Relaxed point defects in CuZn2GaTe4 (I-42m)

Each is one defect in a periodic cell, named by the atoms that it adds and removes. Nearby atoms may have rearranged, and its site needn't be the most stable one. Unless it was free, the lattice is the bulk crystal's, which may come from another functional.

Zn in place of one Te atom (Cu6Ga6Te23Zn13, charge -4), loosely relaxed in r2SCAN+rVV10:
48
Lattice="3.0194 -9.0582 -6.0299 3.0194 9.0582 -6.0299 9.0582 -3.0194 6.0299" pbc="T T T"
Zn 6.717 0.598 -9.669
Zn 5.926 -2.981 -8.967
Te 7.62 -1.496 -7.546
Te 4.54 1.614 -7.496
Te 4.562 -4.541 -7.449
Ga 6.029 -0.031 -6.07
Cu 3.218 -8.867 -6.005
Cu 8.974 -3.065 -5.951
Cu 3.003 3.023 -5.978
Ga 6.063 6.031 -6.007
Ga 4.94 -7.13 -5.306
Te 7.456 -4.625 -4.638
Te 13.641 -4.425 -4.643
Te 10.561 -1.545 -4.572
Te 7.58 1.54 -4.565
Te 4.523 -1.56 -4.546
Te 4.481 4.534 -4.504
Zn 6.146 -8.552 -3.555
Zn 3.539 -6.02 -3.491
Zn 6.159 -3.083 -3.06
Zn 8.972 -5.926 -3.031
Zn 12.141 -2.97 -2.985
Zn 3.158 0.036 -2.978
Zn 9.094 0.01 -3.045
Zn 5.97 2.911 -2.963
Zn 9.067 6.034 -2.963
Te 10.627 -10.568 -1.484
Te 7.525 -7.53 -1.479
Te 4.559 -4.54 -1.5
Te 10.624 -4.538 -1.491
Te 1.516 -1.45 -1.475
Te 7.55 -1.458 -1.496
Te 10.581 1.504 -1.456
Te 7.482 4.545 -1.478
Te 4.454 1.564 -1.39
Cu 5.979 -0.003 -0.089
Ga 9.101 -9.003 0.009
Cu 12.097 -6.055 -0.041
Cu 6.054 -6.016 -0.012
Ga 9.098 -2.988 -0.013
Ga 8.983 3.016 0.08
Te 10.618 -7.483 1.529
Te 7.543 -4.544 1.488
Te 4.61 -1.517 1.491
Te 10.578 -1.474 1.538
Te 7.411 1.452 1.493
Zn 9.091 -6.018 3.049
Zn 9.069 0.153 3.061

Zn in place of one Te atom (Cu6Ga6Te23Zn13, charge -3, atomic moments summing to 0.6 μB), relaxed in r2SCAN+rVV10:
48
Lattice="3.0194 -9.0582 -6.0299 3.0194 9.0582 -6.0299 9.0582 -3.0194 6.0299" pbc="T T T"
Zn 6.041 -2.976 -9.043
Zn 6.555 2.487 -9.019
Te 4.577 -4.471 -7.509
Te 7.604 -1.488 -7.52
Te 4.529 1.532 -7.461
Cu 3.029 -3.096 -5.991
Cu 9.104 -2.977 -6.049
Ga 6.022 -0.067 -6
Cu 3.026 3.052 -6.028
Ga 5.863 -6.279 -5.75
Zn 4.205 -7.796 -4.944
Te 7.627 -4.476 -4.59
Te 13.597 -4.48 -4.588
Te 7.609 1.528 -4.57
Te 4.523 4.554 -4.574
Te 4.498 -1.579 -4.498
Te 10.589 -1.517 -4.539
Zn 5.502 -8.451 -3.019
Zn 9.015 -6.007 -2.997
Zn 6.091 -3.093 -2.999
Zn 12.103 -3.014 -2.972
Zn 3.073 0.048 -2.987
Zn 9.075 0 -3
Zn 6.058 3.027 -3.049
Te 10.573 -10.579 -1.568
Te 7.528 -7.544 -1.47
Te 4.553 -4.581 -1.474
Te 1.471 -1.477 -1.545
Te 7.52 -1.479 -1.457
Te 4.598 1.544 -1.504
Te 10.604 1.525 -1.488
Te 7.555 4.589 -1.529
Te 10.627 -4.584 -1.442
Cu 11.92 5.921 -0.192
Ga 9.155 -8.989 0.027
Cu 6.094 -6.015 0.003
Ga 9.085 -3.014 0.005
Ga 3.089 -2.939 -0.015
Cu 5.962 -0.033 -0.001
Ga 9.007 3.015 0.041
Te 7.544 -4.538 1.495
Te 10.603 -1.45 1.496
Te 7.451 1.453 1.49
Te 10.769 -7.667 1.604
Te 4.391 -1.317 1.556
Zn 9.163 -6.096 2.931
Zn 5.971 -2.904 2.893
Zn 9.091 0.094 3.049

Ga in place of one Te atom (Cu6Ga7Te23Zn12, charge +3), relaxed in r2SCAN+rVV10:
48
Lattice="3.0194 -9.0582 -6.0299 3.0194 9.0582 -6.0299 9.0582 -3.0194 6.0299" pbc="T T T"
Ga 6.745 0.751 -10.074
Zn 6.017 -3.102 -9.076
Zn 9.242 -0.24 -8.793
Zn 5.798 3.204 -8.805
Te 4.444 -4.505 -7.496
Te 7.474 -1.567 -7.49
Te 4.459 1.45 -7.497
Ga 6.379 -5.725 -6.349
Cu 3.014 -2.99 -6.011
Cu 9.054 -3.03 -6.028
Ga 12.048 0.012 -5.99
Ga 6.049 6.021 -5.978
Ga 6.022 0.004 -5.924
Te 10.505 -1.533 -4.557
Te 7.612 1.541 -4.552
Te 4.504 4.465 -4.555
Te 13.522 -4.567 -4.472
Te 7.585 -4.463 -4.479
Te 4.451 -1.533 -4.513
Zn 9.101 -6.072 -3.029
Zn 5.988 -2.967 -2.991
Zn 11.953 -3.041 -3.006
Zn 2.984 0.045 -3.025
Zn 9.043 -0.008 -3.003
Zn 6.09 3.017 -3.046
Te 7.515 -7.487 -1.479
Te 4.575 -4.564 -1.459
Te 10.562 -4.585 -1.454
Te 7.516 -1.482 -1.476
Te 4.613 1.446 -1.496
Te 10.62 1.475 -1.517
Te 7.509 4.582 -1.499
Te 10.621 -10.545 -1.435
Te 1.526 -1.444 -1.413
Ga 9.019 2.968 -0.097
Cu 11.863 5.843 -0.069
Cu 6.051 -6.034 0.014
Ga 9.027 -3.034 0.001
Cu 6.086 -0.001 0.017
Cu 12.067 0.017 -0.009
Te 10.603 -1.49 1.435
Te 10.608 -7.501 1.474
Te 7.512 -4.554 1.498
Te 4.576 -1.451 1.478
Te 7.544 1.475 1.481
Zn 6.075 -3.007 3.045
Zn 9.088 -0.039 2.969
Zn 9.066 -5.979 3.051

Ga in place of one Te atom (Cu6Ga7Te23Zn12, charge -3), relaxed in r2SCAN+rVV10:
48
Lattice="3.0194 -9.0582 -6.0299 3.0194 9.0582 -6.0299 9.0582 -3.0194 6.0299" pbc="T T T"
Zn 6.03 -2.983 -9.007
Te 4.541 -4.486 -7.498
Te 7.628 -1.525 -7.505
Te 4.517 1.584 -7.481
Ga 6.056 -0.007 -6.056
Cu 3.032 -3.013 -6.045
Cu 9.071 -3.019 -5.997
Cu 3.019 3.036 -5.995
Ga 5.733 -6.335 -5.731
Te 7.567 -4.536 -4.595
Te 13.64 -4.462 -4.585
Te 10.587 -1.516 -4.556
Te 7.603 1.553 -4.558
Ga 4.264 -7.813 -4.522
Te 4.527 -1.543 -4.55
Te 4.517 4.544 -4.544
Zn 5.904 -8.9 -3.244
Zn 3.182 -6.183 -3.235
Zn 8.985 -6.021 -3
Zn 6.081 -3.087 -3.028
Zn 12.131 -2.983 -2.993
Zn 3.094 0.027 -2.997
Zn 9.093 0.007 -3.023
Zn 6.037 3.013 -3.002
Te 10.615 -10.585 -1.495
Te 7.483 -7.574 -1.514
Te 4.519 -4.594 -1.535
Te 10.605 -4.548 -1.497
Te 1.488 -1.45 -1.503
Te 7.535 -1.48 -1.496
Te 4.558 1.536 -1.469
Te 10.595 1.513 -1.459
Te 7.548 4.567 -1.478
Ga 9.109 -8.978 -0.012
Cu 6.053 -6.028 -0.05
Ga 3.079 -2.996 -0.032
Ga 9.082 -3.007 -0.004
Cu 6.015 -0.009 -0.044
Ga 9.032 3.019 0.077
Te 10.616 -7.472 1.521
Te 7.521 -4.555 1.457
Te 4.588 -1.481 1.492
Te 10.589 -1.467 1.514
Te 7.458 1.457 1.494
Zn 9.078 -6.016 3.01
Zn 6.062 -2.992 2.999
Zn 9.069 0.078 3.055
Cu 9.068 -3.011 5.985

Ga in place of one Cu atom (Cu5Ga7Te24Zn12, charge +2), loosely relaxed in r2SCAN+rVV10:
48
Lattice="3.0194 -9.0582 -6.0299 3.0194 9.0582 -6.0299 9.0582 -3.0194 6.0299" pbc="T T T"
Ga 6.041 0.006 -12.042
Zn 6.109 -3.035 -9.01
Zn 9.088 -0.071 -8.999
Zn 5.964 3.057 -9.001
Te 4.491 -4.473 -7.52
Te 7.573 -1.535 -7.477
Te 4.499 1.536 -7.489
Ga 6.092 -5.993 -6.114
Cu 9.04 -3.035 -6.011
Ga 6.039 0.011 -6
Ga 12.019 0.032 -5.961
Cu 3.021 3.022 -6.029
Ga 6.088 5.991 -5.955
Te 7.591 1.546 -4.554
Te 4.547 -7.522 -4.504
Te 7.56 -4.506 -4.536
Te 13.568 -4.536 -4.512
Te 10.511 -1.553 -4.543
Te 4.487 -1.539 -4.548
Te 4.492 4.484 -4.542
Zn 3.048 0.058 -3.059
Zn 11.999 2.993 -3.056
Zn 9.062 -6.037 -3.026
Zn 6.026 -3.005 -3.016
Zn 12.041 -2.956 -2.968
Zn 9.033 -0.004 -3.021
Zn 6.052 3.002 -3.03
Zn 9.033 5.959 -3.046
Te 10.563 -10.56 -1.52
Te 7.521 -7.521 -1.495
Te 4.554 -4.556 -1.49
Te 10.598 -4.563 -1.495
Te 1.513 -1.517 -1.514
Te 7.509 -1.478 -1.491
Te 4.581 1.468 -1.489
Te 10.601 1.453 -1.492
Te 7.489 4.561 -1.481
Ga 9.023 2.975 -0.087
Cu 6.032 -6.048 -0.016
Cu 12.076 -6.019 -0.005
Ga 9.054 -3.012 -0.032
Cu 6.059 0.001 0
Te 7.515 -4.559 1.444
Te 10.597 -7.494 1.475
Te 4.591 -1.47 1.49
Te 10.597 -1.483 1.454
Te 7.526 1.484 1.478
Zn 9.126 0.032 2.963

Ga in place of one Zn atom (Cu6Ga7Te24Zn11, charge -1), relaxed in r2SCAN+rVV10:
48
Lattice="3.0194 -9.0582 -6.0299 3.0194 9.0582 -6.0299 9.0582 -3.0194 6.0299" pbc="T T T"
Zn 6.015 -3.061 -9.07
Zn 8.921 0.045 -9.09
Te 4.521 1.508 -7.559
Te 4.475 -4.526 -7.527
Te 7.538 -1.563 -7.533
Cu 9.039 -3.045 -6.074
Ga 5.964 -0.052 -6.05
Cu 3.036 2.958 -6.058
Ga 5.987 -6.1 -6.033
Cu 9.142 2.891 -5.861
Te 4.39 -7.582 -4.598
Te 7.537 -4.505 -4.597
Te 13.605 -4.519 -4.569
Te 4.445 -1.611 -4.556
Te 10.531 -1.565 -4.614
Te 4.497 4.479 -4.574
Te 7.532 1.466 -4.536
Zn 9.008 -6.033 -3.05
Zn 6.089 -2.964 -3.025
Zn 12.064 -3.023 -3.03
Zn 3.022 -0.023 -3.022
Zn 9.137 0.002 -3.044
Zn 6.02 2.998 -3.028
Ga 3.281 -5.633 -2.777
Te 7.382 -7.476 -1.577
Te 10.554 -10.61 -1.522
Te 10.564 -4.58 -1.509
Te 1.511 -1.521 -1.487
Te 7.601 -1.409 -1.493
Te 4.552 1.462 -1.484
Te 10.636 1.478 -1.487
Te 7.517 4.533 -1.513
Te 5.048 -4.168 -0.983
Ga 8.944 -9.024 -0.141
Cu 12.039 5.992 -0.062
Cu 11.995 -6.098 -0.015
Ga 9.038 -3.047 -0.005
Cu 6.041 -0.013 0.004
Ga 9.061 3 -0.026
Ga 3.048 -2.958 0.077
Te 10.5 -7.63 1.378
Te 10.599 -1.504 1.469
Te 7.51 1.482 1.472
Te 7.61 -4.599 1.579
Te 4.533 -1.39 1.568
Zn 9.171 -6.107 3.004
Zn 6.027 -3.031 2.968
Zn 9.043 -0.031 2.995

Ga in place of one Zn atom (Cu12Ga13Te48Zn23, charge +1), relaxed in r2SCAN+rVV10:
96
Lattice="-9.0582 -9.0582 -6.0299 9.0582 -9.0582 -6.0299 6.0388 -6.0388 12.0598" pbc="T T T"
Te 1.496 -16.645 -10.582
Ga 0.008 -15.1 -9.045
Te 1.544 -13.608 -7.503
Ga 0.048 -18.136 -6.003
Cu -3.01 -15.088 -6.034
Cu 3.025 -15.11 -6.035
Ga -0.041 -12.054 -6.004
Ga 6.043 -12.088 -6.038
Cu -3.027 -9.054 -6.025
Cu 9.052 -9.06 -6.026
Te 4.504 -19.661 -4.553
Te 4.496 -13.622 -4.554
Te -4.508 -10.529 -4.55
Te 1.543 -10.539 -4.555
Te -1.535 -7.581 -4.556
Te 1.548 -16.568 -4.538
Te -1.548 -13.618 -4.538
Te 7.582 -10.547 -4.55
Te 4.492 -7.578 -4.546
Zn 3.029 -18.13 -3.018
Zn -0.003 -15.095 -3.002
Zn 6.041 -15.106 -3.013
Zn -3.035 -12.069 -3.007
Zn 3.024 -12.079 -3.015
Zn 9.055 -12.095 -3.018
Zn -6.02 -9.085 -2.97
Zn -0.002 -9.055 -3.013
Zn 6.019 -9.084 -3.044
Zn -3.005 -6.046 -3.017
Zn 3.006 -6.035 -3.016
Te 1.488 -19.59 -1.472
Te -1.474 -16.636 -1.474
Te 4.559 -16.648 -1.473
Te 1.486 -13.555 -1.479
Te 7.511 -13.558 -1.479
Te -1.477 -10.6 -1.485
Te 4.564 -10.595 -1.476
Te 10.597 -10.618 -1.481
Te -4.547 -7.518 -1.483
Te 1.479 -7.52 -1.482
Te 7.52 -7.531 -1.478
Te -1.473 -4.56 -1.484
Te 4.552 -4.563 -1.478
Cu 6.05 -18.122 0.004
Ga -3.016 -15.097 0.006
Ga 3.028 -15.093 0.003
Ga 9.069 -15.093 -0.014
Cu 0.002 -12.08 -0.002
Cu 6.042 -12.074 0.007
Ga -3.007 -9.062 0.005
Ga 3.017 -9.056 0.001
Cu 0.002 -6.038 0
Ga 3.015 -3.022 0.013
Te 4.55 -19.596 1.476
Te 1.488 -16.642 1.477
Te 7.517 -16.626 1.477
Te -1.469 -13.563 1.478
Te 4.558 -13.55 1.486
Te 10.597 -13.554 1.479
Te 1.477 -10.598 1.479
Te 7.524 -10.587 1.48
Te -1.477 -7.516 1.479
Te 4.572 -7.518 1.47
Te 1.484 -4.567 1.483
Zn 2.993 -18.102 3.046
Zn 9.072 -18.1 2.976
Zn -0.003 -15.108 3.011
Zn 6.042 -15.082 3.019
Zn 12.062 -15.119 2.999
Zn -3.019 -12.094 3.001
Zn 3.017 -12.069 3.019
Zn 9.069 -12.072 3.018
Zn 0.004 -9.054 3.012
Zn 6.046 -9.047 3.022
Zn 3.036 -6.036 3.017
Te 4.494 -16.565 4.546
Te 1.533 -13.621 4.55
Te 7.584 -13.608 4.549
Te 13.618 -13.638 4.535
Te -1.55 -10.539 4.537
Te 4.503 -10.534 4.546
Te 1.548 -7.581 4.544
Te -1.533 -16.572 4.563
Te 10.527 -16.588 4.553
Te 4.504 -4.503 4.552
Cu 9.055 -15.094 6.027
Ga 6.04 -12.071 6.029
Ga 12.064 -12.122 6
Ga 0.021 -12.037 6.004
Cu 3.027 -9.055 6.026
Cu 9.06 -9.06 6.032
Cu 3.028 -3.027 6.031
Te 1.554 -10.538 7.51
Te 7.577 -10.53 7.513
Te 4.505 -7.582 7.51
Zn 6.045 -9.047 9.053

Zn in place of one Cu atom (Cu11Ga12Te48Zn25, charge +1), relaxed in r2SCAN+rVV10:
96
Lattice="-9.0582 -9.0582 -6.0299 9.0582 -9.0582 -6.0299 6.0388 -6.0388 12.0598" pbc="T T T"
Zn 0.003 -18.113 -12.054
Te 1.531 -16.598 -10.534
Zn -0.036 -15.073 -9.021
Te -4.495 -13.617 -7.507
Te 1.543 -13.622 -7.509
Ga 6.004 -12.117 -6.069
Cu 3.018 -15.101 -6.023
Ga -6.006 -12.107 -5.985
Ga -0.002 -12.076 -6.027
Cu -3.008 -9.064 -6.027
Cu 3.011 -9.058 -6.023
Te 4.5 -19.654 -4.55
Te -1.533 -7.581 -4.55
Te 1.54 -16.58 -4.544
Te -1.537 -13.618 -4.55
Te 4.497 -13.62 -4.541
Te 7.534 -10.582 -4.515
Te -4.49 -10.534 -4.548
Te 1.539 -10.542 -4.547
Te 4.492 -7.58 -4.546
Zn 3.019 -18.119 -3.014
Zn 0 -15.099 -3.015
Zn 6.038 -15.102 -3.01
Zn -3.012 -12.085 -3.012
Zn 3.018 -12.076 -3.011
Zn 9.089 -12.104 -2.992
Zn -6.014 -9.106 -2.975
Zn 0.001 -9.061 -3.012
Zn 6.016 -9.028 -2.983
Zn -3.013 -6.051 -3.019
Zn 3.016 -6.029 -3.006
Te -1.47 -16.643 -1.48
Te 4.556 -16.64 -1.478
Te -4.558 -13.554 -1.482
Te 1.48 -13.559 -1.487
Te 7.511 -13.555 -1.479
Te -1.474 -10.606 -1.48
Te 4.565 -10.605 -1.477
Te 10.594 -10.607 -1.463
Te -4.562 -7.514 -1.482
Te 1.478 -7.515 -1.484
Te 7.519 -7.518 -1.473
Te -1.47 -4.569 -1.478
Cu 6.034 -18.112 0.005
Ga -3.013 -15.1 -0.015
Ga 3.022 -15.091 -0.002
Ga 9.06 -15.101 -0.006
Cu 0.011 -12.081 -0.001
Cu 6.043 -12.076 0.009
Ga -3.011 -9.06 -0.004
Ga 3.021 -9.055 -0.003
Ga 9.056 -9.058 0.018
Cu 0 -6.048 0.005
Cu 6.039 -6.038 0.006
Te 4.555 -19.589 1.482
Te 1.481 -16.638 1.478
Te 7.519 -16.635 1.481
Te -1.48 -13.559 1.471
Te 4.565 -13.564 1.48
Te 10.593 -13.553 1.48
Te 1.485 -10.598 1.481
Te 7.526 -10.601 1.488
Te -1.482 -7.522 1.484
Te 4.564 -7.525 1.481
Te 1.478 -4.568 1.479
Zn 3.011 -18.107 3.022
Zn 9.053 -18.119 3.013
Zn 0.028 -15.062 2.987
Zn 6.042 -15.097 3.02
Zn 12.051 -15.127 2.983
Zn -2.988 -12.053 2.986
Zn 3.027 -12.083 3.009
Zn 9.061 -12.079 3.021
Zn 0.008 -9.057 3.014
Zn 6.048 -9.06 3.017
Zn 3.034 -6.043 3.019
Te -1.497 -16.618 4.512
Te 4.499 -16.579 4.546
Te 7.584 -13.619 4.55
Te 13.575 -13.578 4.514
Te -1.55 -10.528 4.549
Te 4.495 -10.535 4.543
Te 10.535 -10.535 4.546
Te 10.531 -16.567 4.551
Te 1.554 -13.627 4.554
Te 1.55 -7.582 4.55
Ga 6.034 -12.08 6.018
Ga 0.031 -12.047 5.986
Cu 3.021 -9.064 6.034
Cu 9.061 -9.062 6.033
Cu 3.027 -3.027 6.037
Ga 12.042 -12.045 6.066
Te 1.542 -10.543 7.516
Te 7.581 -10.544 7.505
Te 4.506 -7.579 7.506
Zn 6.012 -9.088 9.019

One Cu vacancy (Cu11Ga12Te48Zn24, charge -1), relaxed in r2SCAN+rVV10:
95
Lattice="-9.0582 -9.0582 -6.0299 9.0582 -9.0582 -6.0299 6.0388 -6.0388 12.0598" pbc="T T T"
Te 1.424 -16.691 -10.667
Zn 0.042 -15.147 -9.087
Te 1.534 -13.624 -7.523
Cu 3.016 -15.103 -6.039
Ga -0.002 -12.082 -6.041
Ga 6.058 -12.048 -5.994
Cu -3.035 -9.059 -6.031
Cu 3.028 -9.057 -6.03
Te 1.535 -16.581 -4.554
Te -1.541 -13.621 -4.551
Te 4.496 -13.622 -4.557
Te -4.515 -10.542 -4.551
Te 1.539 -10.541 -4.556
Te 7.633 -10.484 -4.634
Te -1.546 -7.577 -4.55
Te 4.503 -19.662 -4.55
Te 4.512 -7.577 -4.55
Zn 9.019 -12.034 -3.06
Zn 6.081 -9.106 -3.056
Zn -6.087 -9.016 -3.06
Zn 3.012 -18.128 -3.022
Zn -0.006 -15.105 -3.017
Zn 6.036 -15.091 -3.013
Zn -3.035 -12.082 -3.024
Zn 3.022 -12.085 -3.019
Zn 0 -9.06 -3.018
Zn -3.023 -6.026 -3.006
Zn 3.033 -6.041 -3.022
Te 1.477 -19.591 -1.477
Te 4.554 -16.639 -1.485
Te 1.473 -13.557 -1.48
Te 7.527 -13.549 -1.491
Te -1.486 -10.602 -1.487
Te 4.563 -10.6 -1.493
Te 10.599 -10.6 -1.493
Te -4.569 -7.526 -1.495
Te 1.476 -7.513 -1.486
Te 7.516 -7.523 -1.494
Te 4.56 -4.561 -1.478
Te -1.485 -4.544 -1.483
Cu 6.039 -18.128 -0.006
Ga 3.015 -15.101 0.002
Ga 9.061 -15.09 -0.002
Cu -0.011 -12.078 0.008
Cu 6.041 -12.075 -0.003
Ga -3.028 -9.057 -0.007
Ga 3.024 -9.059 -0.016
Ga 9.059 -9.06 -0.019
Cu -0.005 -6.028 -0.002
Cu 6.042 -6.049 -0.004
Ga 2.993 -2.995 -0.044
Te 4.559 -19.612 1.475
Te 1.472 -16.634 1.487
Te 7.519 -16.638 1.475
Te -1.485 -13.556 1.493
Te 4.557 -13.552 1.479
Te 10.601 -13.554 1.484
Te 1.481 -10.589 1.475
Te 7.522 -10.593 1.48
Te -1.483 -7.516 1.477
Te 4.556 -7.52 1.48
Te 1.482 -4.55 1.478
Zn 3.018 -18.136 3.001
Zn 9.064 -18.112 3.022
Zn 6.038 -15.099 3.014
Zn 3.01 -12.075 3.022
Zn 9.066 -12.068 3.017
Zn -0.006 -9.057 3.02
Zn 6.043 -9.051 3.016
Zn 3.016 -6.027 3.009
Zn -0.049 -15.148 3.052
Zn 12.119 -15.04 3.052
Zn -3.072 -12.12 3.053
Te 4.49 -16.579 4.544
Te 10.548 -16.572 4.543
Te 1.524 -13.614 4.543
Te 7.579 -13.616 4.547
Te -1.537 -10.551 4.542
Te 4.499 -10.533 4.548
Te 1.544 -7.574 4.547
Te 13.674 -13.673 4.633
Te 7.575 -7.575 4.555
Te 4.504 -4.507 4.553
Ga 6.04 -12.074 6.034
Ga 12.1 -12.103 5.988
Cu 9.056 -9.059 6.033
Cu 3.025 -9.048 6.037
Cu 3.019 -3.018 6.022
Ga -0.02 -12.097 6.071
Ga 6.036 -6.04 6.051
Te 1.541 -10.531 7.508
Te 7.575 -10.534 7.517
Te 4.497 -7.575 7.527
Zn 6.086 -9.019 9.081
Te 7.456 -7.463 10.66

Cu in place of one Zn atom (Cu13Ga12Te48Zn23, charge -1), relaxed in r2SCAN+rVV10:
96
Lattice="-9.0582 -9.0582 -6.0299 9.0582 -9.0582 -6.0299 6.0388 -6.0388 12.0598" pbc="T T T"
Cu 0.017 -18.102 -12.042
Te 1.428 -16.595 -10.538
Cu -0.003 -15.097 -9.041
Te -1.513 -16.532 -7.562
Te 1.505 -13.674 -7.551
Te 1.541 -19.65 -7.5
Te -4.482 -13.62 -7.5
Ga 0.046 -12.109 -6.068
Cu 3.001 -15.089 -6.038
Ga -6.028 -12.078 -6.04
Ga 6.032 -12.067 -6.026
Cu -3.02 -9.069 -6.032
Cu 3.025 -9.062 -6.021
Te 1.53 -16.591 -4.556
Te -1.531 -13.612 -4.56
Te 4.496 -13.623 -4.551
Te 7.574 -10.536 -4.551
Te 4.506 -7.571 -4.555
Te 4.494 -19.651 -4.549
Te -4.504 -10.543 -4.543
Te 1.536 -10.541 -4.545
Te -1.545 -7.578 -4.548
Zn -6.078 -9.039 -3.054
Zn 3.006 -18.113 -3.014
Zn -0.008 -15.107 -3.029
Zn 6.035 -15.093 -3.012
Zn -3.02 -12.096 -3.028
Zn 3.02 -12.077 -3.016
Zn 9.064 -12.062 -3.012
Zn 0.003 -9.062 -3.015
Zn 6.056 -9.032 -2.993
Zn -3.028 -6.033 -3.011
Zn 3.039 -6.032 -3.013
Te 4.555 -22.668 -1.465
Te 4.56 -16.637 -1.481
Te 1.468 -13.559 -1.49
Te 7.517 -13.55 -1.482
Te -1.483 -10.606 -1.486
Te 4.562 -10.6 -1.486
Te -4.576 -7.521 -1.489
Te 1.479 -7.51 -1.484
Te -1.479 -4.554 -1.476
Ga 3.048 -21.088 0.036
Cu 0.002 -18.116 0.002
Cu 6.017 -18.127 0.016
Ga 3.013 -15.099 -0.006
Ga 9.044 -15.098 0.01
Cu -0.009 -12.085 0.004
Cu 6.038 -12.073 0.006
Cu 12.074 -12.08 0.002
Ga -3.032 -9.055 -0.016
Ga 3.019 -9.061 -0.006
Ga 9.011 -9.026 -0.042
Cu 6.058 -6.063 -0.004
Cu -0.003 -6.038 0.006
Te 4.61 -19.633 1.524
Te 1.482 -16.636 1.484
Te 7.521 -16.646 1.484
Te -1.493 -13.558 1.489
Te 4.559 -13.564 1.479
Te 10.591 -13.556 1.483
Te 1.475 -10.597 1.48
Te 7.525 -10.593 1.483
Te -1.489 -7.524 1.48
Te 4.55 -7.518 1.478
Te 1.482 -4.552 1.478
Zn 3.049 -18.145 2.985
Zn -0.005 -15.106 3.015
Zn 6.041 -15.107 3.019
Zn 12.085 -15.077 3.026
Zn -3.035 -12.074 3.026
Zn 3.018 -12.079 3.014
Zn 9.06 -12.067 3.019
Zn -0.008 -9.062 3.024
Zn 6.038 -9.055 3.009
Zn 3.016 -6.04 3.014
Zn 9.03 -18.155 3.053
Te 4.5 -16.586 4.548
Te 10.536 -16.572 4.536
Te 1.541 -13.62 4.543
Te 7.588 -13.622 4.55
Te 4.495 -10.531 4.548
Te 10.534 -10.538 4.548
Te 4.493 -4.501 4.547
Te -1.542 -10.54 4.555
Te 1.536 -7.575 4.555
Te 7.574 -7.58 4.553
Ga 6.038 -12.082 6.024
Cu 3.013 -9.059 6.038
Ga 6.032 -6.037 6.032
Ga -0.03 -12.122 6.06
Te 1.526 -10.542 7.508
Te 7.576 -10.541 7.509
Te 4.495 -7.572 7.515
Zn 6.043 -9.052 9.047
Te 7.51 -7.516 10.584

Zn in place of one Ga atom (Cu12Ga11Te48Zn25, charge -1), relaxed in r2SCAN+rVV10:
96
Lattice="-9.0582 -9.0582 -6.0299 9.0582 -9.0582 -6.0299 6.0388 -6.0388 12.0598" pbc="T T T"
Cu 0 -18.114 -12.051
Te 1.487 -16.632 -10.575
Zn -0.034 -15.111 -9.033
Te 1.541 -13.623 -7.514
Cu -3.013 -15.101 -6.03
Cu 3.018 -15.098 -6.014
Ga -0.002 -12.09 -6.034
Ga 6.045 -12.066 -6.02
Cu 3.018 -9.067 -6.025
Te 1.533 -16.583 -4.563
Te 4.504 -13.606 -4.555
Te -4.495 -10.538 -4.558
Te 1.537 -10.549 -4.55
Te 4.495 -7.581 -4.558
Te 4.491 -19.656 -4.543
Te -1.531 -13.624 -4.542
Te 7.576 -10.538 -4.547
Te -1.543 -7.579 -4.544
Zn 3.005 -18.073 -3.031
Zn 0.042 -15.121 -3.027
Zn 6.031 -15.091 -3.012
Zn -3.027 -12.097 -3.025
Zn 3.021 -12.081 -3.009
Zn 9.09 -12.061 -3.003
Zn -6.055 -9.094 -2.999
Zn 0.001 -9.064 -3.015
Zn 6.055 -9.027 -2.999
Zn -3.023 -6.038 -3.007
Zn 3.028 -6.033 -3.02
Te 4.572 -16.641 -1.47
Te 7.513 -13.553 -1.492
Te 1.474 -13.55 -1.472
Te -1.485 -10.608 -1.486
Te 4.567 -10.607 -1.487
Te 10.599 -10.602 -1.474
Te -4.566 -7.515 -1.486
Te 1.481 -7.517 -1.489
Te 7.518 -7.516 -1.478
Te -1.478 -4.556 -1.477
Te 4.555 -4.559 -1.469
Cu 6.049 -18.12 0.003
Ga 3.019 -15.099 -0.006
Ga 9.053 -15.082 -0.004
Cu -0.004 -12.077 0.009
Cu 6.038 -12.082 0.011
Ga -3.033 -9.063 -0.005
Ga 3.035 -9.059 -0.009
Zn 9.055 -9.062 -0.008
Cu -0.005 -6.046 -0.001
Ga 3.018 -3.023 0.006
Te 4.559 -19.593 1.468
Te 1.475 -16.639 1.476
Te 7.522 -16.631 1.482
Te -1.488 -13.564 1.482
Te 4.552 -13.571 1.477
Te 10.587 -13.554 1.49
Te 1.486 -10.594 1.483
Te 7.52 -10.599 1.472
Te -1.489 -7.523 1.481
Te 4.56 -7.525 1.486
Te 1.474 -4.568 1.474
Zn 3.009 -18.13 3.008
Zn 9.052 -18.116 3.022
Zn -0.012 -15.109 3.012
Zn 6.04 -15.095 3.019
Zn 12.07 -15.09 3.012
Zn -3.038 -12.087 3.012
Zn 3.025 -12.084 3.017
Zn 9.011 -12.062 3.006
Zn 0.003 -9.056 3.018
Zn 6.051 -9.101 2.997
Zn 3.028 -6.041 3.011
Te 4.494 -16.584 4.539
Te 10.538 -16.577 4.548
Te 1.534 -13.625 4.544
Te -1.544 -10.544 4.539
Te 10.539 -10.538 4.531
Te 7.582 -7.59 4.541
Te 7.578 -13.627 4.563
Te 13.608 -13.621 4.56
Te 4.48 -10.529 4.558
Te 1.541 -7.574 4.554
Te 4.501 -4.51 4.559
Cu 3.022 -15.099 6.026
Ga -0.008 -12.084 6.032
Ga 6.025 -12.08 6.021
Ga 12.06 -12.064 6.026
Cu 3.008 -9.055 6.044
Cu 9.059 -9.069 6.025
Ga 6.051 -6.054 6.015
Cu 3.013 -3.027 6.027
Te 1.529 -10.542 7.517
Te 7.568 -10.543 7.506
Te 4.499 -7.573 7.511
Zn 6.037 -9.055 9.045
Te 7.511 -7.52 10.586
